Relaxed point defects in RuCu2Ni9 (P-3m1)

Each is one defect in a periodic cell, named by the atoms that it adds and removes. Nearby atoms may have rearranged, and its site needn't be the most stable one. Unless it was free, the lattice is the bulk crystal's, which may come from another functional.

One interstitial H atom (Cu6HNi27Ru3, net moment 21.3 μB), relaxed in r2SCAN with the lattice free:
37
Lattice="4.9984 0 -12.2489 -2.4992 -4.3288 -12.2489 0 0 -18.3734" pbc="T T T"
Ni 1.25 -3.598 -34.688
Ni 2.505 -2.875 -32.684
Ni 0.007 -4.327 -30.629
Ni 3.751 -2.157 -30.629
Ni -1.216 -3.587 -28.592
Ni 1.252 -3.599 -28.571
Cu 2.499 -1.438 -28.596
H -2.493 -4.322 -27.565
Ni 2.505 -2.873 -26.567
Cu 0.013 -2.878 -26.534
Ni 3.727 -0.729 -26.538
Ru -2.493 -4.322 -24.477
Ni 0.006 -4.322 -24.503
Ni 1.259 -2.155 -24.505
Ni 1.229 -3.584 -22.467
Cu 2.507 -1.43 -22.472
Ni -1.238 -3.597 -22.439
Ni 0.006 -1.441 -22.447
Cu 0.001 -2.874 -20.409
Ni 2.507 -2.848 -20.414
Ni 1.262 -0.718 -20.443
Ni 3.752 -0.717 -20.435
Ru -2.493 -4.322 -18.378
Ni 0.005 -4.318 -18.376
Ni 1.256 -2.158 -18.378
Ni -1.24 -3.599 -16.322
Ni 0.005 -1.468 -16.343
Cu 2.51 -1.441 -16.347
Cu 0.004 -2.886 -14.285
Ni 1.282 -0.732 -14.289
Ni 3.75 -0.719 -14.318
Ru -2.493 -4.322 -12.28
Ni -1.243 -2.158 -12.254
Ni 1.253 -2.161 -12.252
Ni 0.007 -1.443 -10.19
Ni 1.259 -0.717 -8.186
Ni -1.239 -2.159 -6.127
